Relaxed structures: amorphous As46Ga9S37.4Se7.7

A learned potential made each cell by melting and quenching, and set its density. DFT then relaxed only the atoms.

A cell of the glass (As37Ga7S30Se6), relaxed in r2SCAN-D3:
80
Lattice="12.8154 0 0 0 12.8154 0 0 0 12.8154" pbc="T T T"
As 11.955 8.719 0.151
S 11.429 10.839 0.424
As 6.934 3.454 0.826
As 4.06 11.907 0.846
As 0.613 12.108 0.786
S 3.72 1.304 1.068
As 0.989 4.534 1.23
As 10.223 5.419 1.308
As 10.369 2.07 1.422
Se 10.084 7.873 1.424
As 1.604 6.831 1.996
As 6.848 0.395 2.35
As 4.101 7.278 2.294
As 8.387 11.171 2.338
As 8.19 2.482 2.699
S 2.944 11.016 2.663
S 5.103 5.394 2.84
S 6.5 9.867 2.75
Se 10.227 0.354 3.139
S 0.895 1.24 3.331
Ga 2.581 12.768 4.048
As 11.764 11.543 4.138
As 9.696 10.117 4.204
S 11.331 3.648 4.292
As 1.295 6.516 4.399
As 3.257 8.13 4.577
S 2.323 4.463 4.731
S 11.161 5.664 4.691
S 4.309 1.244 4.795
As 5.64 10.357 4.76
Ga 0.564 2.778 4.866
Ga 5.995 5.864 4.892
S 7.785 7.272 4.913
As 7.133 12.241 5.617
Se 6.442 3.677 5.759
S 4.335 6.923 6.092
S 2.562 11.683 6.246
S 11.683 12.5 6.158
As 6.98 8.839 6.281
As 8.803 10.556 6.424
S 11.023 5.942 6.632
As 3.772 0.739 6.894
As 2.48 4.332 7.013
As 8.346 4.309 7.015
Se 9.581 2.226 7.108
Se 1.123 2.356 7.143
S 12.8 9.17 7.221
Ga 0.455 11.41 7.355
As 0.534 5.931 7.475
S 5.826 12.362 7.549
As 1.687 8.094 8.209
As 8.287 7.732 8.798
As 9.198 0.792 8.968
As 6.189 6.456 9.097
Ga 6.788 1.015 9.277
S 12.622 4.88 9.285
As 7.435 10.021 9.333
S 5.751 3.026 9.362
As 7.541 4.37 9.383
S 0.257 12.154 9.456
Se 5.072 9.663 9.662
As 2.458 12.104 9.936
S 3.019 1.446 10.193
S 1.529 7.943 10.466
S 9.72 2.223 10.705
Ga 12.553 6.603 10.691
S 11 8.355 10.746
As 8.902 7.484 11.207
S 5.786 6.529 11.34
S 6.227 12.662 11.253
As 5.514 8.725 11.842
As 7.878 9.667 11.77
As 2.296 10.977 12.168
As 9.689 0.655 12.317
Ga 2.271 1.951 12.251
S 0.116 1.158 12.436
S 2.43 4.261 12.432
S 11.967 5.151 12.614
As 7.298 1.037 12.795
S 8.447 4.929 12.787

A cell of the glass (As37Ga7S30Se6), relaxed in r2SCAN-D3:
80
Lattice="12.8154 0 0 0 12.8154 0 0 0 12.8154" pbc="T T T"
S 2.731 7.104 0.109
S 9.492 8.356 0.288
As 1.718 0.478 1.038
S 9.595 2.153 1.026
S 12.617 9.077 1.249
S 5.756 0.207 1.489
S 9.586 11.519 1.638
Se 3.673 9.879 1.682
As 1.198 2.857 1.795
S 6.976 3.778 2.375
As 5.05 4.742 2.4
S 6.753 9.122 2.393
Ga 8.938 9.506 2.446
Ga 1.471 10.053 2.611
Ga 5.677 11.079 2.649
S 0.544 12.183 2.645
Se 11.983 5.746 3.246
S 12.563 2.441 3.373
As 3.123 3.189 3.406
Ga 12.131 8.135 3.359
As 5.207 6.519 4.199
S 10.103 8.741 4.157
Ga 0.922 0.819 4.48
S 2.195 4.891 4.524
S 1.088 8.975 4.491
Ga 7.532 4.139 4.558
S 3.133 1.38 4.675
S 5.853 11.985 4.708
S 9.789 3.569 4.78
S 7.275 6.318 4.994
As 10.824 5.626 5.281
As 7.7 10.85 5.253
As 11.4 11.31 5.41
As 9.319 12.703 5.785
Se 6.491 2.509 5.911
As 3.968 5.237 5.926
S 0.041 0.045 6.368
Se 3.48 10.64 6.683
S 12.057 4.311 6.787
S 2.902 7.011 6.861
As 10.207 3.022 7.01
S 12.285 8.107 7.324
As 4.474 8.585 7.449
As 9.139 8.827 7.367
As 11.227 10.13 7.581
As 7.42 10.565 7.716
As 6.51 3.858 7.873
As 8.801 4.811 8.034
S 5.316 0.313 8.182
Se 8.801 12.526 8.153
As 3.258 1.266 8.313
As 1.743 10.489 8.368
Se 1.602 5.174 9.297
As 6.557 1.834 9.372
As 11.762 7.28 9.382
As 3.074 8.677 9.557
As 9.612 8.595 9.746
As 2.381 12.372 9.887
As 4.316 2.639 10.147
S 0.391 0.582 10.226
As 3.807 5.131 10.151
S 7.877 7.238 10.276
As 9.461 4.434 10.409
As 10.068 1.979 10.483
S 12.807 8.847 10.664
S 4.582 9.837 10.798
S 7.461 3.997 11.425
As 0.832 4.232 11.449
S 7.579 10.521 11.635
As 8.161 1.87 12.11
S 3.957 1.857 12.191
As 7.296 8.344 12.223
As 5.207 12.686 12.2
As 12.565 0.013 12.35
As 3.279 10.993 12.289
S 12.212 5.633 12.374
As 9.78 10.579 12.446
As 11.448 2.302 12.548
As 2.976 4.953 12.511
Ga 0.56 7.572 12.466

A cell of the glass (As37Ga7S30Se6), relaxed in r2SCAN-D3:
80
Lattice="12.8154 0 0 0 12.8154 0 0 0 12.8154" pbc="T T T"
S 3.496 11.179 0.219
As 12.284 2.978 0.506
As 0.096 8.532 0.517
Ga 5.191 2.378 0.594
S 2.995 2.22 0.777
S 10.197 2.034 0.904
S 1.027 6.545 0.879
S 10.238 11.331 0.857
S 6.401 0.501 1.227
Se 4.517 7.397 1.296
S 6.246 4.056 1.851
Ga 4.546 12.05 2.02
S 0.869 11.214 2.284
Ga 4.699 5.513 2.791
As 12.487 9.436 2.863
Se 5.797 10.069 2.891
Ga 2.866 2.429 3.012
S 0.448 1.945 3.189
S 2.987 4.526 3.79
Se 3.915 0.506 3.897
Ga 0.076 12.562 3.868
S 10.652 0.101 4.012
S 1.343 8.545 4.121
As 11.215 2.256 4.322
Se 6.222 6.659 4.326
As 4.743 8.442 4.588
Ga 7.114 10.823 4.729
As 0.556 6.511 4.777
Se 9.103 9.617 4.756
As 10.999 7.138 5.151
S 7.302 0.112 5.39
S 1.301 12.579 5.745
S 10.511 5.064 5.809
S 5.798 9.593 6.359
S 11.724 2.1 6.542
S 2.675 2.53 6.736
As 8.129 2.988 6.655
As 4.625 3.684 6.668
As 5.636 0.099 6.916
As 9.743 0.986 7.014
S 1.175 6.451 6.991
As 3.344 6.982 7.087
As 9.365 10.037 7.073
S 2.766 10.366 7.093
As 0.61 11.083 7.193
Se 7.968 6.593 7.32
As 11.197 8.386 7.303
As 6.182 2.238 8.013
As 11.125 4.861 7.988
As 7.262 8.788 7.996
As 3.284 1.075 8.389
As 4.436 5.316 8.548
As 3.247 8.875 8.741
S 6.715 11.867 8.733
As 9.134 3.63 8.834
As 9.897 6.904 8.751
S 9.834 1.513 9.234
As 1.403 12.414 9.178
S 1.139 8.597 9.524
As 2.395 4.705 9.792
As 0.339 1.631 10.109
S 11.644 10.796 10.378
As 2.728 2.315 10.451
As 5.302 12.336 10.456
S 8.27 9.53 10.937
As 0.956 10.359 10.966
S 11.547 4.15 11.443
S 6.22 3.082 11.493
As 4.937 10.144 11.621
As 9.415 3.432 11.719
S 3.411 5.128 11.797
Ga 10.251 9.805 11.97
As 7.27 12.723 11.998
As 10.613 0.184 12.215
As 0.229 0.743 12.426
As 2.818 7.185 12.459
As 6.471 5.072 12.575
S 8.735 5.331 12.633
S 10.934 7.809 12.693
As 7.186 10.349 12.732

A cell of the glass (As36Ga8S29Se6), relaxed in r2SCAN-D3:
79
Lattice="12.7558 0 0 0 12.7558 0 0 0 12.7558" pbc="T T T"
Ga 6.702 7.709 0.096
Ga 0.683 10.754 0.153
As 6.226 5.293 0.429
S 1.569 8.679 0.506
S 7.456 2.256 0.692
Ga 2.119 3.175 0.777
Ga 10.835 8.547 0.751
As 7.63 11.527 0.811
S 11.292 10.745 0.873
As 12.21 5.467 0.994
S 2.165 12.287 0.992
As 8.41 4.313 1.101
S 4.761 8.421 1.146
As 9.078 0.802 1.19
S 1.67 5.398 1.155
Se 5.33 12.069 1.169
S 8.562 8.266 1.44
S 0.33 1.934 1.56
S 4.075 3.144 2.036
S 11.807 7.189 2.316
Ga 5.155 1.13 2.677
As 12.089 3.529 2.726
As 8.518 10.141 2.76
Ga 1.763 12.463 3.161
As 7.279 4.306 3.35
S 6.537 6.497 3.392
As 8.888 0.633 3.663
S 6.628 9.718 3.991
Ga 2.982 3.136 4.052
S 12.452 12.491 4.106
S 6.846 1.314 4.224
S 3.383 0.862 4.347
S 2.107 10.347 4.275
As 10.455 2.465 4.373
Se 0.832 4.072 4.485
As 9.261 4.557 4.781
As 3.954 6.297 4.764
As 7.337 7.813 5.02
S 11.648 9.374 5.296
S 4.229 4.248 5.602
S 1.883 7.121 5.56
As 3.956 10.033 5.726
As 0.384 11.053 5.696
As 5.216 12.023 6.472
As 7.956 3.486 6.608
As 5.228 7.568 6.57
As 11.233 7.921 7.001
As 11.527 3.772 7.409
As 9.752 2.079 7.517
As 2.432 7.586 7.618
S 2.782 9.861 7.612
As 8.241 5.574 7.91
S 5.902 5.769 7.942
As 3.646 0.257 8.119
Se 9.431 8.891 8.326
As 6.075 10.503 8.32
S 1.975 4.395 8.535
Se 5.294 1.929 8.715
As 0.54 2.606 8.749
Se 0.123 8.147 8.755
S 7.71 11.917 9.049
As 12.197 10.583 9.166
As 11.14 5.116 9.426
As 8.739 2.348 9.731
As 4.477 11.505 9.935
As 8.83 4.806 10.172
Ga 5.546 6.475 10.167
As 6.315 0.43 10.329
As 10.227 9.715 10.462
Se 0.938 11.562 10.625
As 1.896 4.892 10.749
S 3.328 6.836 10.678
S 6.736 8.29 10.685
S 10.513 1.642 10.858
As 12.063 3.343 10.85
S 6.011 4.484 11.103
S 2.844 2.974 11.415
S 10.908 7.783 11.395
As 3.482 8.887 12.189

A cell of the glass (As37Ga7S30Se6), relaxed in r2SCAN-D3:
80
Lattice="12.8154 0 0 0 12.8154 0 0 0 12.8154" pbc="T T T"
S 3.036 3.176 0.144
As 10.817 12.166 0.107
As 2.544 12.144 0.324
As 12.814 9.243 0.573
As 8.765 0.215 1.103
As 3.931 1.342 1.082
As 1.642 7.601 1.137
As 4.29 8.344 1.301
S 11.145 6.242 1.399
S 12.626 1.89 1.471
As 0.365 5.512 1.916
S 7.931 3.407 2.027
Ga 0.875 12.797 2.063
S 4.246 10.206 2.266
S 4.968 4.651 2.49
As 10.692 8.296 2.504
As 9.607 1.991 2.703
S 7.461 7.225 2.726
S 11.997 11.619 3.121
As 6.162 2.974 3.417
As 1.642 9.376 3.755
As 5.782 6.245 3.892
As 9.272 6.581 3.908
S 2.163 0.049 4.006
As 12.392 8.167 4.244
S 8.467 0.923 4.33
As 0.159 5.781 4.371
Se 2.539 6.032 4.659
As 0.647 11.46 4.826
Se 12.539 2.139 4.906
S 8.989 9.919 5.021
As 7.117 4.564 5.177
As 2.793 8.216 5.584
As 10.775 3.535 5.717
S 5.982 12.485 5.7
S 3.467 2.719 5.788
As 8.564 7.888 5.874
As 9.001 1.925 6.302
Ga 7.501 10.93 6.362
Ga 1.364 2.614 6.574
As 11.835 8.93 6.564
As 4.516 11.214 6.796
As 10.494 0.064 6.964
As 5.562 4.921 7.093
S 10.41 7.338 7.178
S 5.935 9.536 7.249
As 4.989 2.515 7.437
As 1.175 7.973 7.446
S 1.082 0.695 7.94
S 0.629 4.316 7.872
As 11.369 3.598 8.138
S 8.803 11.743 8.139
S 1.896 9.993 8.186
S 7.379 5.225 8.475
As 11.788 1.165 8.817
Se 4.556 11.983 9.238
S 7.353 2.006 9.525
Se 3.688 3.051 9.509
Ga 2.768 0.799 9.614
Ga 7.097 12.607 9.626
S 12.19 9.204 9.9
As 6.364 6.386 10.088
As 1.471 9.829 10.445
As 2.963 7.764 10.593
Ga 5.7 2.614 10.914
S 9.349 4.698 10.973
As 9.65 10.724 11.089
Se 12.446 3.897 11.223
S 7.449 11.145 11.326
S 1.389 0.363 11.404
S 5.751 4.823 11.748
As 11.682 7.847 11.696
Se 9.632 1.208 11.887
S 4.516 8.825 11.864
S 1.947 6.404 12.016
As 7.809 5.883 12.066
S 9.556 8.689 12.091
S 5.586 0.966 12.399
Ga 0.992 2.403 12.502
As 10.554 3.628 12.581

A cell of the glass (As37Ga7S30Se6), relaxed in r2SCAN-D3:
80
Lattice="12.8154 0 0 0 12.8154 0 0 0 12.8154" pbc="T T T"
S 8.435 0.858 0.137
As 4.893 2.086 0.181
As 7.362 7.41 0.202
S 7.609 4.438 0.414
As 1.798 3.361 0.52
As 11.708 5.606 0.906
As 5.448 4.422 1.015
As 12.692 9.059 1.277
As 1.318 5.602 1.513
As 6.86 1.263 1.649
As 11.488 1.968 1.71
S 11.865 10.899 2.226
As 6.162 11.718 2.158
S 11.33 7.475 2.327
As 3.694 11.858 2.332
S 7.773 7.36 2.462
Se 3.332 9.468 2.454
As 11.128 4.04 2.697
As 9.35 8.897 2.675
As 1.54 2.306 2.806
S 4.076 6.342 3.545
S 3.725 2.804 3.576
As 0.858 4.502 3.739
As 0.594 11.183 3.979
As 0.935 8.757 4.275
As 6.235 12.794 4.376
As 9.592 6.036 4.646
Ga 4.036 8.379 4.599
Se 8.689 12.611 4.557
As 3.235 4.644 4.81
As 9.492 2.274 5.096
S 7.407 3.141 5.131
As 9.406 8.493 5.118
S 6.186 8.838 5.321
S 3.106 11.364 5.7
As 7.433 5.309 5.839
As 11.742 8.817 5.798
Se 11.948 11.223 5.934
S 11.17 5.286 5.972
As 6.165 10.912 6.045
As 2.403 9.187 6.247
Se 1.027 1.898 6.457
As 8.568 11.298 6.704
Ga 2.722 0.356 7.083
S 4.9 1.146 7.195
S 10.007 2.123 7.233
S 1.43 6.312 7.216
Ga 12.076 6.809 7.408
S 8.271 5.193 7.912
As 5.488 12.126 8.267
As 8.174 2.96 8.366
S 7.746 12.47 8.435
As 0.228 2.758 8.646
S 4.47 5.491 8.725
S 4.045 9.026 8.707
S 0.381 9.767 8.915
Ga 2.249 5.679 9.264
S 11.116 6.795 9.4
As 0.053 0.386 9.522
Se 2.472 12.719 9.486
Ga 2.398 10.228 9.69
S 1.964 3.418 9.813
As 5.726 8.577 10.091
S 9.443 3.104 10.201
Ga 12.791 8.02 10.246
As 5.678 6.007 10.479
S 5.738 2.212 10.958
S 1.672 6.889 11.106
As 9.404 8.887 11.069
Ga 7.835 2.672 11.711
S 12.716 0.546 11.77
S 9.15 6.791 11.776
S 5.396 11.708 11.788
Se 11.664 9.593 11.943
S 2.677 9.973 12.018
As 4.985 9.498 12.25
S 4.354 5.757 12.331
As 12.383 2.707 12.367
As 3.339 12.223 12.606
S 7.981 9.642 12.673
